Relaxed structures: amorphous Fe63B14Co13Ta10

A learned potential made each cell by melting and quenching, and DFT then relaxed it at 0 K.

A cell of the glass, with its volume free (B13Co13Fe62Ta10), relaxed in r2SCAN:
98
Lattice="10.4031 0 0 0 10.4031 0 0 0 10.4031" pbc="T T T"
Fe 2.49 2.908 0.019
Fe 0.233 6.086 0.037
Fe 5.281 2.632 0.079
Fe 5.856 10.401 0.136
Fe 3.764 9.237 0.347
B 7.416 6.061 0.588
Fe 3.282 6.593 0.635
Fe 1.374 8.327 0.641
Fe 7.613 8.497 0.691
Co 1.664 0.31 0.943
B 6.926 1.786 1.043
Fe 0.027 2.026 1.005
Co 5.444 5.602 1.088
Fe 3.722 1.206 1.38
Fe 7.028 3.88 1.518
Fe 9.588 9.993 1.501
Fe 9.353 4.427 1.62
Fe 1.391 4.517 1.573
Fe 9.509 7.368 1.693
B 1.863 2.326 1.974
Ta 3.85 3.808 2.032
B 4.851 10.114 1.968
Ta 5.57 7.963 2.265
Fe 6.956 10.381 2.255
Fe 8.499 1.973 2.408
Co 1.331 6.768 2.369
Fe 7.732 6.164 2.703
Fe 2.969 9.15 2.704
Fe 5.786 2.122 2.801
Co 3.689 6.251 3.023
Co 0.673 0.908 3.234
Fe 0.505 8.982 3.219
Fe 0.216 3.172 3.342
Fe 5.838 4.896 3.418
Fe 8.193 8.68 3.379
B 9.137 0.204 3.46
Fe 2.991 1.711 3.58
Fe 10.172 5.538 3.705
Fe 4.802 0.197 3.986
Fe 8.049 3.945 3.965
Fe 2.064 4.654 4.076
B 6.24 9.103 4.335
Fe 7.371 0.42 4.485
Fe 2.095 7.414 4.521
Fe 4.124 3.464 4.629
Fe 6.572 6.99 4.638
Co 9.761 7.623 4.684
Co 4.335 8.386 4.792
Fe 2.204 10.137 4.88
Fe 9.015 2.045 4.973
Fe 1.583 2.237 5.319
Fe 6.232 2.358 5.25
B 6.577 4.792 5.407
Ta 4.477 5.913 5.426
Fe 8.527 5.8 5.524
Co 10.219 3.927 5.704
Ta 9.686 10.196 5.799
Co 7.553 8.597 5.879
Fe 0.644 6.134 6.083
Fe 5.866 10.311 6.254
Co 1.086 8.594 6.422
B 7.636 1.148 6.491
Ta 3.864 1.601 6.499
B 0.064 1.975 6.54
Fe 7.7 3.63 6.693
Ta 2.482 4.401 6.675
Co 5.292 3.958 6.829
Fe 2.788 7.036 6.875
Co 3.355 9.446 6.869
Fe 5.303 7.938 6.989
Fe 1.443 0.543 7.184
Fe 6.838 6.133 7.207
Fe 9.202 7.654 7.184
Fe 8.971 2.057 7.827
B 10.266 9.352 7.948
Fe 1.296 2.772 7.994
Ta 9.53 5.017 7.96
Fe 6.205 1.803 8.122
Fe 4.381 5.791 8.24
Ta 7.722 9.659 8.21
Fe 0.814 7.293 8.461
Fe 4.944 9.811 8.463
Fe 3.977 3.319 8.57
Fe 3.24 7.86 8.921
Fe 1.718 9.598 9.042
Ta 6.495 4.573 9.204
Fe 2.132 5.128 9.226
Fe 10.093 0.637 9.288
Fe 3.527 1.045 9.254
Fe 8.301 6.886 9.3
B 1.512 1.346 9.496
Ta 5.752 7.53 9.682
Fe 0.08 3.654 9.797
Fe 9.723 8.669 9.833
Fe 8.232 2.835 10.058
B 4.139 4.657 10.187
B 8.658 4.979 10.157
Co 8.135 0.532 10.4

A cell of the glass, with its volume free (B15Co13Fe64Ta10), relaxed in r2SCAN:
102
Lattice="10.5064 0 0 0 10.5064 0 0 0 10.5064" pbc="T T T"
Co 2.246 4.268 0.041
Co 10.241 0.272 0.171
B 7.69 7.371 0.269
B 2.552 8.533 0.373
Fe 7.427 0.614 0.513
Fe 6.242 8.894 0.534
Fe 8.786 9.063 0.474
Fe 2.291 0.088 0.68
Fe 5.06 0.508 0.718
Fe 3.453 2.204 0.716
Fe 4.15 7.217 0.824
B 3.989 9.258 0.946
Co 8.998 3.803 0.978
Ta 0.752 2.512 1.137
Ta 4.52 4.488 1.056
Fe 6.623 2.867 1.25
Fe 0.714 5.466 1.408
Fe 0.526 8.562 1.368
Fe 6.439 6.216 1.495
Fe 9.004 6.247 1.526
Fe 9.001 1.541 1.818
B 2.682 5.844 1.75
B 7.851 4.719 2.365
Co 7.77 8.102 2.424
B 2.531 1.685 2.525
Fe 0.929 0.196 2.636
Fe 5.211 8.698 2.631
Fe 3.717 0.047 2.722
Fe 6.574 0.433 2.742
Fe 2.501 3.78 2.749
Fe 2.516 8.191 2.708
Fe 4.819 2.369 2.865
Fe 9.202 9.894 2.937
Fe 4.242 6.249 3.102
Fe 10.402 7.105 3.228
Ta 10.114 4.209 3.301
Fe 7.805 2.906 3.423
Fe 6.025 4.603 3.378
B 6.147 6.97 3.408
B 9.679 1.521 3.681
Fe 1.844 5.789 3.741
B 0.658 9.01 3.727
Fe 1.124 2.058 4.02
Fe 8.038 6.189 3.958
Fe 5.117 0.223 4.648
Co 3.32 1.847 4.635
Fe 7.979 0.697 4.75
Fe 4.227 8.398 4.838
Ta 6.859 8.805 4.771
Fe 2.442 10.103 4.793
B 3.37 6.577 4.89
Fe 9.413 8.35 4.875
Fe 6.075 2.481 4.986
Ta 3.918 4.29 5.069
Fe 9.412 2.873 5.313
Fe 5.789 6.278 5.344
Fe 1.537 7.867 5.307
Fe 1.463 3.746 5.446
Ta 10.469 0.139 5.451
Ta 10.328 5.808 5.652
Fe 7.574 4.459 5.767
B 2.175 5.772 5.889
Fe 8.036 7.07 6.357
Fe 6.377 0.407 6.763
Co 2.022 1.687 6.793
Fe 4.42 2.004 6.788
B 3.295 8.341 6.773
Fe 8.374 9.542 6.824
Fe 4.112 10.183 6.835
B 6.581 2.624 6.931
Fe 3.978 6.449 6.872
Fe 8.418 1.594 7.086
Co 5.691 8.181 7.166
Fe 1.825 9.697 7.236
Co 5.253 4.157 7.251
Fe 10.234 8.197 7.281
Fe 10.399 3.053 7.453
Fe 1.77 7.106 7.729
Fe 6.585 5.937 7.757
Ta 1.956 4.515 7.889
Fe 9.3 5.679 7.871
Fe 10.403 0.447 8.104
Fe 7.964 3.771 8.093
Fe 7.897 7.944 8.719
Co 3.623 8.38 8.904
Co 5.691 9.78 8.932
Fe 7.951 10.468 8.898
Fe 3.511 0.603 9.024
Fe 3.785 3.132 8.988
B 9.598 9.257 9.01
Ta 6.077 1.967 9.089
Fe 4.007 5.695 9.078
Co 1.469 1.932 9.233
Fe 1.187 9.165 9.438
Fe 9.187 2.109 9.556
Co 5.823 7.11 9.602
Co 5.954 4.442 9.654
Fe 10.434 4.352 9.683
Ta 10.12 7.059 9.808
Fe 7.943 5.53 9.9
B 7.655 3.428 10.065
Fe 2.073 6.646 10.254

A cell of the glass, with its volume free (B13Co13Fe62Ta10), relaxed in r2SCAN:
98
Lattice="10.3975 0 0 0 10.3975 0 0 0 10.3975" pbc="T T T"
Fe 3.143 7.091 0.011
Co 0.714 7.622 0.016
Fe 9.027 8.485 0.429
Co 4.102 1.269 0.692
Fe 7.853 2.332 0.687
Fe 1.631 2.744 0.769
Co 3.197 4.817 0.936
Ta 5.336 6.288 1.135
Co 6.708 8.514 1.277
Fe 10.128 1.197 1.511
B 1.6 6.359 1.49
Fe 5.533 3.56 1.611
Fe 9.905 3.607 1.576
Fe 9.625 6.27 1.555
Fe 2.13 8.472 1.636
Fe 2.154 0.519 1.662
Fe 7.684 4.706 1.715
Fe 8.009 0.119 1.879
Fe 5.934 1.286 2.146
Ta 4.482 9.297 2.06
B 7.429 6.756 2.162
Co 10.379 9.115 2.204
Fe 3.357 2.707 2.397
Fe 3.289 6.728 2.615
Co 1.478 4.632 2.744
Fe 8.338 8.426 3.028
Fe 8.215 2.418 3.136
Fe 4.106 4.691 3.237
Fe 0.701 6.956 3.511
Fe 1.092 2.115 3.594
Fe 6.308 5.291 3.564
Co 9.753 4.496 3.748
Fe 5.97 7.693 3.66
Fe 9.566 0.336 3.804
Fe 3.868 0.91 3.803
Ta 1.761 9.656 3.944
Fe 8.39 6.358 4.048
Ta 5.656 2.798 4.24
Ta 6.809 10.25 4.315
B 4.612 9.485 4.443
Co 3.423 7.873 4.522
B 4.658 6.274 4.631
Fe 2.477 5.566 4.803
Fe 3.047 3.037 4.878
Fe 9.892 8.58 4.919
B 2.23 1.203 5.322
Fe 9.539 2.208 5.252
Fe 7.868 4.158 5.297
B 4.576 4.643 5.313
Fe 0.727 4.069 5.527
Co 7.767 8.202 5.694
B 8.718 10.186 5.899
Fe 0.515 0.117 6.049
Fe 5.128 0.776 6.029
Co 7.342 1.867 5.998
Fe 6.44 5.959 5.954
Fe 1.544 7.864 6.05
Fe 3.148 9.848 6.059
Ta 9.588 6.246 6.321
Ta 5.27 8.268 6.31
Fe 3.846 6.118 6.623
B 1.649 5.76 6.695
Fe 2.84 3.947 7.023
Co 3.282 1.582 7.19
Fe 1.022 2.219 7.155
Ta 5.503 3.528 7.155
Fe 9.09 3.523 7.318
Fe 9.124 1.172 7.456
Ta 6.952 10.133 7.592
B 4.399 9.896 7.829
Fe 7.382 7.438 7.889
Ta 9.685 8.878 7.873
Fe 7.511 5.095 7.967
Co 1.851 9.691 7.955
Fe 0.593 4.597 8.05
Fe 3.434 7.954 8.103
Fe 1.266 7.041 8.292
B 0.33 0.56 8.481
Fe 5.27 6.19 8.574
Co 4.994 1.176 8.741
Fe 7.355 2.288 8.727
Fe 2.928 5.347 8.831
B 1.885 3.362 9.027
Fe 9.451 6.46 9.071
Fe 2.261 1.305 9.316
Fe 5.452 8.479 9.423
Fe 10.258 2.449 9.502
B 7.542 8.861 9.487
Fe 8.802 0.342 9.716
Fe 3.975 3.256 9.653
Fe 6.3 4.24 9.868
Fe 8.793 4.353 9.912
Fe 3.321 9.575 9.98
Fe 7.42 6.576 10.222
Fe 0.712 10.024 10.295
Fe 6.403 0.191 10.362
B 5.813 2.218 10.383
Fe 0.913 5.031 10.393

A cell of the glass, with its volume free (B15Co13Fe64Ta10), relaxed in r2SCAN:
102
Lattice="10.4907 0 0 0 10.4907 0 0 0 10.4907" pbc="T T T"
B 7.93 3.155 0.108
B 2.22 4.349 0.179
Fe 5.056 0.626 0.264
Fe 2.148 8.966 0.338
B 9.67 3.374 0.678
Fe 6.319 6.934 0.715
B 7.277 0.021 0.811
Co 2.619 0.783 1.122
Fe 1.198 2.622 1.091
Fe 6.27 4.321 1.138
Fe 0.322 5.006 1.219
Co 8.818 6.687 1.285
Fe 5.83 9.107 1.348
Fe 0.34 10.295 1.324
Co 8.812 1.45 1.43
Fe 3.969 3.173 1.436
B 3.822 9.644 1.388
Fe 8.78 9.16 1.466
Fe 3.697 7.515 1.586
Fe 6.429 1.895 1.742
Fe 8.35 4.052 2.033
Fe 2.51 5.212 2.019
Ta 0.813 7.398 2.079
B 7.378 7.919 2.21
Co 4.883 5.588 2.434
Fe 4.222 0.755 2.871
Fe 7.176 5.936 2.899
B 4.43 9.027 2.93
Fe 6.963 10.243 3.037
Fe 2.381 9.382 3.12
Ta 10.362 3.1 3.245
B 0.181 9.32 3.244
Co 1.087 0.947 3.255
Fe 2.672 2.746 3.425
Fe 9.247 0.258 3.488
Fe 5.424 3.376 3.482
Fe 9.664 5.741 3.541
Fe 5.906 7.768 3.576
Fe 7.821 2.307 3.736
B 3.609 4.623 3.669
Fe 8.821 8.058 3.651
B 5.934 1.374 3.968
Ta 3.349 7.011 4.044
Fe 1.414 4.998 4.299
B 2.733 0.518 4.593
Co 7.77 4.527 4.557
Fe 0.662 7.759 4.642
Fe 5.428 5.334 4.841
B 7.133 9.056 4.804
Ta 4.851 9.747 5.085
Fe 4.244 1.809 5.219
Fe 0.836 10.123 5.219
Fe 7.216 0.525 5.431
Fe 9.502 1.411 5.473
Fe 1.456 2.188 5.541
Fe 9.665 3.866 5.554
Ta 7.404 6.909 5.567
Fe 3.486 4.209 5.698
Fe 9.022 9.27 5.859
Ta 6.446 2.957 6.05
Fe 9.947 6.19 5.998
Fe 2.634 8.682 5.979
Fe 4.838 7.168 6.201
Fe 2.072 6.425 6.332
Fe 2.832 0.413 6.803
Fe 1.173 4.287 6.821
Co 0.253 8.249 7.019
Fe 6.913 9.005 7.002
Fe 7.686 4.972 7.076
Co 3.914 2.633 7.407
Co 0.095 0.142 7.514
Fe 9.912 2.634 7.49
Fe 5.196 4.977 7.512
Ta 5.632 0.723 7.711
Fe 8.265 0.662 7.666
B 9.741 4.815 7.678
Fe 4.503 9.001 7.68
Co 1.644 2.127 8.02
Fe 8.644 7.015 8.012
B 8.92 9.165 8.026
Co 0.687 6.243 8.243
Fe 3.488 6.846 8.177
Fe 7.786 3.073 8.411
Fe 2.065 8.761 8.399
Fe 2.847 4.547 8.477
Fe 6.097 7.074 8.463
Fe 3.498 0.353 9.071
Co 0.659 4.01 9.341
Ta 5.42 3.007 9.497
Co 6.94 5.146 9.52
Fe 7.017 9.117 9.495
Fe 1.185 0.369 9.605
Fe 9.845 2.004 9.693
Fe 7.238 1.313 9.808
Fe 9.211 5.195 9.784
Ta 10.199 8.12 9.821
Fe 2.905 2.528 9.905
B 7.915 6.998 9.914
Fe 9.073 10.349 9.85
Fe 4.368 8.391 9.97
Fe 1.934 6.519 10.194
Ta 4.319 5.547 10.339
